Relaxed structures: I41/amd Sn(110) on Fm-3m La(111)

8 cells of Sn(110) on 9 of La(111), with [001] along [1-21]; the film is strained by +1.3% and +1.0% in the plane and −0.7% along its normal. The learned potential PET-MAD placed the film on the substrate, for up to three pairs of terminations. DFT then relaxed up to 6 Å on each side of the interface, with the rest of the substrate held and the rest of the film rigid, and the same atoms of each slab alone.

The interface (La36Sn48), relaxed in r2SCAN+rVV10:
84
Lattice="0 6.4357 0 -16.7203 -3.2178 0 0 0 34.56" pbc="T T F"
La -14.859 -0.01 6.593
La -11.143 -0.01 6.593
La -7.428 -0.01 6.593
La -3.712 -0.01 6.593
La -16.717 3.208 6.593
La -13.001 3.208 6.593
La -9.286 3.208 6.593
La -5.57 3.208 6.593
La -1.854 3.208 6.593
La -14.856 -2.156 9.387
La -16.714 1.062 9.387
La -12.998 1.062 9.387
La -9.283 1.062 9.387
La -5.567 1.062 9.387
La -1.851 1.062 9.387
La -11.14 4.279 9.387
La -7.425 4.279 9.387
La -3.709 4.28 9.387
La -9.679 3.019 12.148
La -2.137 3.098 12.088
La -7.451 0.544 12.285
La -11.417 -0.172 12.39
La -13.451 2.946 12.351
La -0.25 0.107 12.502
La -14.82 -0.354 12.796
La -3.983 -0.064 12.94
La -5.274 3.433 13.447
La -8.424 4.639 14.399
La -0.842 4.516 14.79
La -10.726 1.312 15.146
La -11.799 -2.084 15.193
La -2.242 1.397 15.389
La -14.571 1.446 15.82
La -6.671 1.109 16.133
La -14.898 -1.886 16.519
Sn -6.442 4.302 16.793
Sn -9.259 -0.537 17.406
Sn -9.121 3.007 17.441
La -3.438 4.58 17.503
Sn -0.49 3.099 17.733
Sn -0.535 6.093 17.707
Sn -12.408 -0.218 17.823
Sn -12.424 2.691 17.925
Sn -4.136 1.385 18.063
Sn -6.585 1.104 19.728
Sn -14.932 2.815 19.7
Sn -14.88 -0.404 19.754
Sn -6.407 4.499 19.902
Sn -10.497 -0.248 20.102
Sn -2.396 -0.246 20.119
Sn -2.383 2.786 20.081
Sn -10.487 2.99 20.104
Sn -8.495 -1.497 22.032
Sn -12.772 0.135 22.044
Sn -4.61 0.554 21.983
Sn -8.488 1.731 22.04
Sn -0.208 2.27 22.036
Sn -12.779 3.387 22.04
Sn -4.455 3.747 22.055
Sn -0.249 5.499 22.056
Sn -10.692 -1.996 24.096
Sn -14.872 -0.387 24.096
Sn -6.512 -0.387 24.096
Sn -10.692 1.222 24.096
Sn -2.332 1.222 24.096
Sn -14.872 2.831 24.096
Sn -6.512 2.831 24.096
Sn -2.332 4.44 24.096
Sn -12.78 -1.2 26.207
Sn -8.6 0.409 26.207
Sn -0.24 0.409 26.207
Sn -12.78 2.018 26.207
Sn -4.42 2.018 26.207
Sn -8.6 3.627 26.207
Sn -0.24 3.627 26.207
Sn -4.42 5.236 26.207
Sn -14.871 -1.996 28.167
Sn -10.691 -0.387 28.167
Sn -2.331 -0.387 28.167
Sn -14.871 1.222 28.167
Sn -6.511 1.222 28.167
Sn -10.691 2.831 28.167
Sn -2.331 2.831 28.167
Sn -6.511 4.44 28.167

The strained slab of I41/amd Sn(110) alone (Sn48), relaxed in r2SCAN+rVV10:
48
Lattice="0 6.4357 0 -16.7203 -3.2178 0 0 0 24" pbc="T T F"
Sn -12.403 -1.896 6.848
Sn -16.583 -0.289 6.847
Sn -8.224 -0.288 6.849
Sn -12.403 1.322 6.847
Sn -4.043 1.321 6.848
Sn -16.583 2.928 6.849
Sn -8.223 2.93 6.848
Sn -4.043 4.538 6.848
Sn -14.719 -1.988 8.741
Sn -10.539 -0.375 8.741
Sn -2.178 -0.378 8.741
Sn -14.718 1.229 8.741
Sn -6.358 1.233 8.741
Sn -10.538 2.842 8.741
Sn -2.178 2.84 8.741
Sn -6.358 4.45 8.741
Sn -8.445 -1.619 10.963
Sn -12.626 -0.006 10.963
Sn -4.265 -0.01 10.963
Sn -8.445 1.599 10.963
Sn -0.085 1.599 10.963
Sn -12.626 3.212 10.962
Sn -4.264 3.208 10.963
Sn -0.085 4.817 10.963
Sn -10.689 -1.981 12.995
Sn -14.869 -0.372 12.995
Sn -6.509 -0.372 12.995
Sn -10.689 1.237 12.995
Sn -2.329 1.237 12.995
Sn -14.869 2.846 12.995
Sn -6.509 2.846 12.995
Sn -2.329 4.455 12.995
Sn -12.777 -1.186 15.106
Sn -8.597 0.423 15.106
Sn -0.237 0.423 15.106
Sn -12.777 2.032 15.106
Sn -4.417 2.032 15.106
Sn -8.597 3.641 15.106
Sn -0.237 3.641 15.106
Sn -4.417 5.25 15.106
Sn -14.868 -1.981 17.067
Sn -10.688 -0.372 17.067
Sn -2.328 -0.372 17.067
Sn -14.868 1.237 17.067
Sn -6.508 1.237 17.067
Sn -10.688 2.846 17.067
Sn -2.328 2.846 17.067
Sn -6.508 4.455 17.067
